Relaxed structures: Pnma SrZnO2(001) on Fd-3m C(111)

2 cells of SrZnO2(001) on 7 of C(111), with [1-10] along [2-31]; the film is strained by −0.1% and −0.4% in the plane and +0.1% along its normal. The learned potential PET-MAD placed the film on the substrate, for up to three pairs of terminations. DFT then relaxed up to 6 Å on each side of the interface, with the rest of the substrate held and the rest of the film rigid, and the same atoms of each slab alone.

The interface (98 C, 7 H, 32 O, 16 Sr and 16 Zn atoms), relaxed in r2SCAN+rVV10:
169
Lattice="-1.2582 6.5379 0 -5.0329 -4.3586 0 0 0 50.4" pbc="T T F"
H -5.031 -1.453 6.778
H -2.515 -1.453 6.778
H -3.773 0.726 6.778
H -1.257 0.726 6.778
H -5.031 2.905 6.778
H -2.515 2.905 6.778
H -1.257 5.085 6.778
C -5.032 -1.453 7.878
C -2.516 -1.453 7.878
C -3.774 0.726 7.878
C -1.258 0.726 7.878
C -5.032 2.905 7.878
C -2.516 2.905 7.878
C -1.258 5.085 7.878
C -5.032 -2.906 8.362
C -3.774 -0.727 8.362
C -1.258 -0.727 8.362
C -5.032 1.452 8.362
C -2.516 1.452 8.362
C -3.774 3.632 8.362
C -1.258 3.632 8.362
C -5.033 -2.906 9.904
C -3.775 -0.727 9.904
C -1.258 -0.727 9.904
C -5.033 1.453 9.904
C -2.516 1.453 9.904
C -3.775 3.632 9.904
C -1.258 3.632 9.904
C -3.774 -2.18 10.416
C -5.033 0 10.416
C -2.516 0 10.416
C -3.774 2.179 10.416
C -1.258 2.179 10.416
C -2.516 4.358 10.416
C -1.258 6.537 10.416
C -3.775 -2.179 11.954
C -5.033 0 11.954
C -2.517 0 11.954
C 0 0 11.954
C -3.775 2.179 11.954
C -1.258 2.179 11.954
C -2.517 4.359 11.954
C -5.033 -1.453 12.467
C -2.517 -1.453 12.467
C -3.775 0.726 12.467
C -1.258 0.726 12.467
C -5.033 2.906 12.467
C -2.517 2.906 12.467
C -1.258 5.085 12.467
C -5.033 -1.453 14.008
C -2.517 -1.453 14.008
C -3.775 0.726 14.008
C -1.258 0.726 14.008
C -5.033 2.906 14.008
C -2.517 2.906 14.008
C -1.258 5.085 14.008
C -5.033 -2.906 14.522
C -3.775 -0.726 14.522
C -1.258 -0.726 14.522
C -5.033 1.453 14.522
C -2.517 1.453 14.522
C -3.775 3.632 14.522
C -1.258 3.632 14.522
C -5.033 -2.906 16.063
C -3.775 -0.726 16.063
C -1.258 -0.726 16.063
C -5.033 1.453 16.063
C -2.517 1.453 16.063
C -3.775 3.632 16.063
C -1.258 3.632 16.063
C -3.775 -2.179 16.577
C -5.033 0 16.577
C -2.517 0 16.577
C 0 0 16.577
C -3.775 2.179 16.577
C -1.258 2.179 16.577
C -2.517 4.359 16.577
C -3.776 -2.179 18.127
C -5.032 0.002 18.124
C -2.517 0.003 18.134
C -3.772 2.179 18.119
C -1.26 2.18 18.143
C -2.516 4.359 18.121
C -1.259 6.536 18.127
C -5.032 -1.452 18.603
C -2.518 -1.449 18.612
C -3.779 0.735 18.632
C -1.252 0.725 18.607
C -5.029 2.898 18.619
C -2.522 2.909 18.65
C -1.26 5.08 18.626
C -2.536 -1.424 20.209
C -3.792 0.726 20.202
C -5.061 2.912 20.176
C -2.524 2.909 20.211
C -1.293 5.087 20.18
C -5.052 -1.444 20.298
C -1.28 0.737 20.357
C -5.055 -2.893 20.537
C -3.796 -0.718 20.57
C -1.277 -0.718 20.607
C -5.071 1.441 20.701
C -3.802 3.65 20.692
C -1.293 3.649 20.732
C -2.556 1.47 20.756
O -5.098 1.375 22.115
O -3.859 3.671 22.074
Zn -3.179 1.95 22.694
Zn -1.11 4.101 22.738
Sr -0.191 0.988 23.202
Sr -2.95 -0.982 23.367
O -5.249 -0.993 24.257
O -2.634 1.263 24.372
O -2.046 5.547 24.527
O -4.596 3.411 24.698
Sr -4.854 1.187 25.74
Zn -1.704 0.146 25.845
Sr -2.366 3.372 25.754
Zn -4.308 -2.045 25.893
O -3.285 -0.61 26.782
O -0.79 1.55 26.858
O -3.869 2.585 27.724
O -1.352 4.765 27.724
Zn -5.334 1.734 28.74
Zn -2.818 3.914 28.74
Sr -4.746 -1.49 28.764
Sr -2.23 0.69 28.764
O -5.032 -3.711 30.03
O -2.516 -1.532 30.03
O -4.403 0.649 30.178
O -1.887 2.828 30.178
Sr -4.117 2.87 31.444
Sr -1.6 5.05 31.444
Zn -3.447 -0.445 31.468
Zn -0.93 1.734 31.468
O -4.495 -1.777 32.485
O -1.979 0.402 32.485
O -5.179 1.534 33.388
O -2.662 3.714 33.388
Sr -3.036 -0.934 34.429
Sr -0.519 1.246 34.429
Zn -3.711 2.38 34.403
Zn -1.195 4.559 34.403
O -5.266 -0.893 35.688
O -2.75 1.286 35.688
O -4.637 3.463 35.848
O -2.121 5.642 35.848
Zn -4.339 -1.979 37.131
Zn -1.823 0.201 37.131
Sr -4.922 1.244 37.108
Sr -2.406 3.424 37.108
O -3.292 -0.643 38.148
O -0.776 1.537 38.148
O -3.861 2.561 39.03
O -1.344 4.74 39.03
Zn -5.375 1.765 40.007
Zn -2.858 3.944 40.007
Sr -4.804 -1.433 40.134
Sr -2.288 0.746 40.134
O -5.073 -3.666 41.255
O -2.556 -1.487 41.255
O -4.5 0.753 41.567
O -1.983 2.933 41.567
Sr -4.25 3.011 42.625
Sr -1.733 5.19 42.625
Zn -3.521 -0.371 42.874
Zn -1.004 1.808 42.874
O -4.476 -1.812 43.582
O -1.96 0.367 43.582

The slab of Fd-3m C(111) alone (98 C and 7 H atoms), relaxed in r2SCAN+rVV10:
105
Lattice="-1.2582 6.5379 0 -5.0329 -4.3586 0 0 0 28" pbc="T T F"
H -5.031 -1.453 7.022
H -2.515 -1.453 7.022
H -3.773 0.726 7.022
H -1.257 0.726 7.022
H -5.031 2.905 7.022
H -2.515 2.905 7.022
H -1.257 5.085 7.022
C -5.032 -1.453 8.122
C -2.516 -1.453 8.122
C -3.774 0.726 8.122
C -1.258 0.726 8.122
C -5.032 2.905 8.122
C -2.516 2.905 8.122
C -1.258 5.085 8.122
C -5.032 -2.906 8.606
C -3.774 -0.727 8.606
C -1.258 -0.727 8.606
C -5.032 1.452 8.606
C -2.516 1.452 8.606
C -3.774 3.632 8.606
C -1.258 3.632 8.606
C -5.033 -2.906 10.148
C -3.775 -0.727 10.148
C -1.258 -0.727 10.148
C -5.033 1.453 10.148
C -2.516 1.453 10.148
C -3.775 3.632 10.148
C -1.258 3.632 10.148
C -3.774 -2.18 10.661
C -5.033 0 10.661
C -2.516 0 10.661
C -3.774 2.179 10.661
C -1.258 2.179 10.661
C -2.516 4.358 10.661
C -1.258 6.537 10.661
C -3.775 -2.179 12.198
C -5.033 0 12.198
C -2.517 0 12.198
C 0 0 12.198
C -3.775 2.179 12.198
C -1.258 2.179 12.198
C -2.517 4.359 12.198
C -5.033 -1.453 12.712
C -2.517 -1.453 12.712
C -3.775 0.726 12.712
C -1.258 0.726 12.712
C -5.033 2.906 12.712
C -2.517 2.906 12.712
C -1.258 5.085 12.712
C -5.033 -1.453 14.253
C -2.517 -1.453 14.253
C -3.775 0.726 14.253
C -1.258 0.726 14.253
C -5.033 2.906 14.253
C -2.517 2.906 14.253
C -1.258 5.085 14.253
C -5.033 -2.906 14.767
C -3.775 -0.726 14.767
C -1.258 -0.726 14.767
C -5.033 1.453 14.767
C -2.517 1.453 14.767
C -3.775 3.632 14.767
C -1.258 3.632 14.767
C -5.033 -2.906 16.308
C -3.775 -0.726 16.308
C -1.258 -0.726 16.308
C -5.033 1.453 16.308
C -2.517 1.453 16.308
C -3.775 3.632 16.308
C -1.258 3.632 16.308
C -3.775 -2.179 16.821
C -5.033 0 16.821
C -2.517 0 16.821
C 0 0 16.821
C -3.775 2.179 16.821
C -1.258 2.179 16.821
C -2.517 4.359 16.821
C -3.769 -2.185 18.378
C -5.028 -0.006 18.374
C -2.511 -0.005 18.377
C -6.287 2.174 18.379
C -3.769 2.174 18.38
C -1.254 2.174 18.378
C -2.511 4.352 18.378
C -5.027 -1.458 18.86
C -2.511 -1.459 18.86
C -3.771 0.718 18.861
C -1.254 0.721 18.861
C -5.029 2.9 18.861
C -2.511 2.901 18.862
C -1.253 5.078 18.859
C -2.507 -1.462 20.55
C -5.021 2.898 20.549
C -2.505 2.899 20.549
C -5.023 -1.46 20.551
C -3.765 0.714 20.55
C -1.252 0.717 20.551
C -1.251 5.075 20.553
C -5.024 -2.914 20.816
C -3.763 -0.739 20.821
C -1.251 -0.737 20.818
C -5.024 1.442 20.819
C -2.509 1.446 20.822
C -3.762 3.625 20.82
C -1.247 3.624 20.822

The strained slab of Pnma SrZnO2(001) alone (32 O, 16 Sr and 16 Zn atoms), relaxed in r2SCAN+rVV10:
64
Lattice="-1.2582 6.5379 0 -5.0329 -4.3586 0 0 0 34.56" pbc="T T F"
O -5.192 1.598 6.633
O -2.678 3.78 6.632
Zn -3.618 2.324 7.335
Zn -1.103 4.503 7.335
Sr -2.888 -1.063 7.593
Sr -0.369 1.115 7.595
O -5.156 -0.987 8.639
O -2.639 1.192 8.639
O -4.58 3.435 8.964
O -2.064 5.614 8.964
Sr -4.848 1.202 10.092
Sr -2.332 3.381 10.092
Zn -4.279 -1.999 10.214
Zn -1.763 0.18 10.214
O -3.288 -0.601 11.182
O -0.771 1.578 11.182
O -3.852 2.594 12.067
O -1.336 4.773 12.067
Sr -4.73 -1.481 13.107
Sr -2.213 0.698 13.107
Zn -5.318 1.743 13.083
Zn -2.801 3.922 13.083
O -5.016 -3.702 14.373
O -2.5 -1.523 14.373
O -4.387 0.658 14.521
O -1.87 2.837 14.521
Zn -3.43 -0.436 15.811
Zn -0.914 1.743 15.811
Sr -4.1 2.879 15.787
Sr -1.584 5.058 15.787
O -4.479 -1.768 16.828
O -1.963 0.411 16.828
O -5.162 1.543 17.73
O -2.646 3.723 17.73
Zn -3.695 2.388 18.746
Zn -1.179 4.568 18.746
Sr -3.019 -0.925 18.771
Sr -0.503 1.254 18.771
O -5.25 -0.884 20.031
O -2.734 1.295 20.031
O -4.621 3.472 20.191
O -2.104 5.651 20.191
Zn -4.323 -1.97 21.474
Zn -1.807 0.21 21.474
Sr -4.906 1.253 21.451
Sr -2.389 3.432 21.451
O -3.276 -0.634 22.491
O -0.759 1.545 22.491
O -3.845 2.57 23.372
O -1.328 4.749 23.372
Zn -5.358 1.774 24.35
Zn -2.842 3.953 24.35
Sr -4.788 -1.424 24.477
Sr -2.272 0.755 24.477
O -5.056 -3.658 25.598
O -2.54 -1.478 25.598
O -4.483 0.762 25.91
O -1.967 2.941 25.91
Sr -4.233 3.02 26.968
Sr -1.717 5.199 26.968
Zn -3.504 -0.363 27.217
Zn -0.988 1.817 27.217
O -4.46 -1.803 27.925
O -1.943 0.376 27.925
